Relaxed structures: Fm-3m Al(100) on P63/mmc SrAgP(10-12)

12 cells of Al(100) on 2 of SrAgP(10-12), with [011] along [1-210]; the film is strained by +4.2% and −0.2% in the plane and −1.9% along its normal. The learned potential PET-MAD placed the film on the substrate, for up to three pairs of terminations. DFT then relaxed up to 6 Å on each side of the interface, with the rest of the substrate held and the rest of the film rigid, and the same atoms of each slab alone.

The interface (Ag32Al72P32Sr32), relaxed in r2SCAN+rVV10:
168
Lattice="8.7879 0 0 0 11.2251 0 0 0 46.08" pbc="T T F"
Ag 2.199 1.333 6.832
Ag 6.593 1.333 6.832
P 0.003 6.691 6.855
P 4.397 6.691 6.855
Sr 2.199 4.588 7.002
Sr 6.593 4.588 7.002
Sr 4.393 9.913 7.246
Sr 8.787 9.913 7.246
P 0.003 1.975 7.481
P 4.397 1.975 7.481
Ag 2.2 7.655 7.485
Ag 6.594 7.655 7.485
Ag 0.002 3.762 9.35
Ag 4.396 3.762 9.35
P 2.199 9.411 9.433
P 6.593 9.411 9.433
Sr 0 6.971 9.903
Sr 4.394 6.971 9.903
Sr 2.196 1.386 9.967
Sr 6.59 1.386 9.967
P 2.198 4.546 10.38
P 6.592 4.546 10.38
Ag 0.003 10.215 10.411
Ag 4.397 10.215 10.411
P 0 0.702 12.237
P 4.394 0.702 12.237
Ag 2.197 6.314 12.237
Ag 6.591 6.314 12.237
Sr 0 3.938 12.703
Sr 4.394 3.938 12.703
Sr 2.197 9.55 12.703
Sr 6.591 9.55 12.703
Ag 2.197 1.562 13.169
Ag 6.591 1.562 13.169
P 0 7.174 13.169
P 4.394 7.174 13.169
P 2.197 3.282 15.034
P 6.591 3.282 15.034
Ag 0 8.894 15.034
Ag 4.394 8.894 15.034
Sr 0 0.905 15.5
Sr 4.394 0.905 15.5
Sr 2.197 6.518 15.5
Sr 6.591 6.518 15.5
Ag 0 4.142 15.966
Ag 4.394 4.142 15.966
P 2.197 9.754 15.966
P 6.591 9.754 15.966
Ag 2.197 0.249 17.831
Ag 6.591 0.249 17.831
P 0 5.861 17.831
P 4.394 5.861 17.831
Sr 2.197 3.485 18.297
Sr 6.591 3.485 18.297
Sr 0 9.098 18.297
Sr 4.394 9.098 18.297
P 0 1.109 18.763
P 4.394 1.109 18.763
Ag 2.197 6.721 18.763
Ag 6.591 6.721 18.763
Ag 0 2.829 20.628
Ag 4.394 2.829 20.628
P 2.197 8.441 20.628
P 6.591 8.441 20.628
Sr 2.197 0.453 21.094
Sr 6.591 0.453 21.094
Sr 0 6.065 21.094
Sr 4.394 6.065 21.094
P 2.197 3.689 21.561
P 6.591 3.689 21.561
Ag 0 9.302 21.561
Ag 4.394 9.302 21.561
Ag 2.187 5.433 23.392
Ag 6.599 5.433 23.393
P 4.393 11.007 23.395
P 8.787 10.998 23.416
Sr 8.787 3.045 23.887
Sr 4.393 3.074 23.932
Sr 2.209 8.641 23.98
Sr 6.576 8.641 23.981
Ag 2.198 0.661 24.292
Ag 6.587 0.661 24.292
P 4.393 6.299 24.408
P 8.786 6.376 24.418
P 2.217 2.433 26.059
P 6.567 2.432 26.059
Sr 4.391 0.023 26.546
Sr 2.09 5.428 26.526
Sr 6.693 5.427 26.527
Ag 4.391 7.704 26.569
Sr 8.786 11.165 26.557
Ag 8.784 7.879 26.767
P 2.297 8.97 27.227
P 6.484 8.972 27.23
Ag 8.786 2.936 27.288
Ag 4.389 3.057 27.583
Al 2.965 7.258 29.158
Al 5.806 7.258 29.157
Al 8.777 7.125 29.344
Al 2.83 10.113 29.315
Al 5.939 10.113 29.317
Al 2.912 1.596 29.357
Al 5.853 1.595 29.361
Al 8.777 4.385 29.404
Al 8.777 1.546 29.546
Al 2.967 4.451 29.474
Al 5.8 4.452 29.473
Al 8.778 10.042 29.63
Al 4.384 8.623 31.157
Al 4.382 0.206 31.341
Al 1.456 5.801 31.34
Al 7.31 5.801 31.339
Al 1.525 8.563 31.278
Al 7.243 8.563 31.279
Al 1.49 0.213 31.422
Al 7.276 0.212 31.422
Al 1.48 3.001 31.352
Al 4.383 2.959 31.402
Al 7.287 3.001 31.352
Al 4.383 5.819 31.368
Al 2.923 1.595 33.348
Al 5.843 1.595 33.348
Al 8.777 1.593 33.333
Al 2.917 4.407 33.327
Al 5.848 4.407 33.328
Al 8.777 4.409 33.312
Al 2.931 7.204 33.292
Al 5.834 7.204 33.292
Al 8.777 7.193 33.31
Al 2.94 10.002 33.294
Al 5.825 10.002 33.293
Al 8.777 10.012 33.285
Al 1.454 0.182 35.345
Al 4.383 0.182 35.345
Al 7.312 0.182 35.345
Al 1.454 2.989 35.345
Al 4.383 2.989 35.345
Al 7.312 2.989 35.345
Al 1.454 5.795 35.345
Al 4.383 5.795 35.345
Al 7.312 5.795 35.345
Al 1.454 8.601 35.345
Al 4.383 8.601 35.345
Al 7.312 8.601 35.345
Al 2.918 1.583 37.324
Al 5.847 1.583 37.324
Al 8.776 1.583 37.324
Al 2.918 4.389 37.324
Al 5.847 4.389 37.324
Al 8.776 4.389 37.324
Al 2.918 7.195 37.324
Al 5.847 7.195 37.324
Al 8.776 7.195 37.324
Al 2.918 10.001 37.324
Al 5.847 10.001 37.324
Al 8.776 10.001 37.324
Al 1.452 0.179 39.324
Al 4.381 0.179 39.324
Al 7.31 0.179 39.324
Al 1.452 2.985 39.324
Al 4.381 2.985 39.324
Al 7.31 2.985 39.324
Al 1.452 5.791 39.324
Al 4.381 5.791 39.324
Al 7.31 5.791 39.324
Al 1.452 8.597 39.324
Al 4.381 8.597 39.324
Al 7.31 8.597 39.324

The strained slab of Fm-3m Al(100) alone (Al72), relaxed in r2SCAN+rVV10:
72
Lattice="8.7879 0 0 0 11.2251 0 0 0 23.04" pbc="T T F"
Al 2.918 1.614 6.469
Al 5.847 1.614 6.469
Al 8.776 1.614 6.469
Al 2.918 4.421 6.469
Al 5.847 4.421 6.469
Al 8.776 4.421 6.469
Al 2.918 7.227 6.469
Al 5.847 7.227 6.469
Al 8.776 7.227 6.469
Al 2.918 10.033 6.469
Al 5.847 10.033 6.469
Al 8.776 10.033 6.469
Al 1.453 0.211 8.471
Al 4.382 0.211 8.471
Al 7.311 0.211 8.471
Al 1.453 3.018 8.471
Al 4.382 3.018 8.471
Al 7.311 3.018 8.471
Al 1.453 5.824 8.471
Al 4.382 5.824 8.471
Al 7.311 5.824 8.471
Al 1.453 8.63 8.471
Al 4.382 8.63 8.471
Al 7.311 8.63 8.471
Al 2.918 1.615 10.441
Al 5.847 1.615 10.441
Al 8.776 1.615 10.441
Al 2.918 4.421 10.441
Al 5.847 4.421 10.441
Al 8.776 4.421 10.441
Al 2.918 7.228 10.441
Al 5.847 7.228 10.441
Al 8.776 7.228 10.441
Al 2.918 10.034 10.441
Al 5.847 10.034 10.441
Al 8.776 10.034 10.441
Al 1.453 0.212 12.515
Al 4.383 0.212 12.515
Al 7.312 0.212 12.515
Al 1.453 3.019 12.515
Al 4.383 3.019 12.515
Al 7.312 3.019 12.515
Al 1.453 5.825 12.515
Al 4.383 5.825 12.515
Al 7.312 5.825 12.515
Al 1.453 8.631 12.515
Al 4.383 8.631 12.515
Al 7.312 8.631 12.515
Al 2.917 1.613 14.494
Al 5.847 1.613 14.494
Al 8.776 1.613 14.494
Al 2.917 4.419 14.494
Al 5.847 4.419 14.494
Al 8.776 4.419 14.494
Al 2.917 7.225 14.494
Al 5.847 7.225 14.494
Al 8.776 7.225 14.494
Al 2.917 10.031 14.494
Al 5.847 10.031 14.494
Al 8.776 10.031 14.494
Al 1.451 0.209 16.493
Al 4.381 0.209 16.493
Al 7.31 0.209 16.493
Al 1.451 3.015 16.493
Al 4.381 3.015 16.493
Al 7.31 3.015 16.493
Al 1.451 5.821 16.493
Al 4.381 5.821 16.493
Al 7.31 5.821 16.493
Al 1.451 8.627 16.493
Al 4.381 8.627 16.493
Al 7.31 8.627 16.493
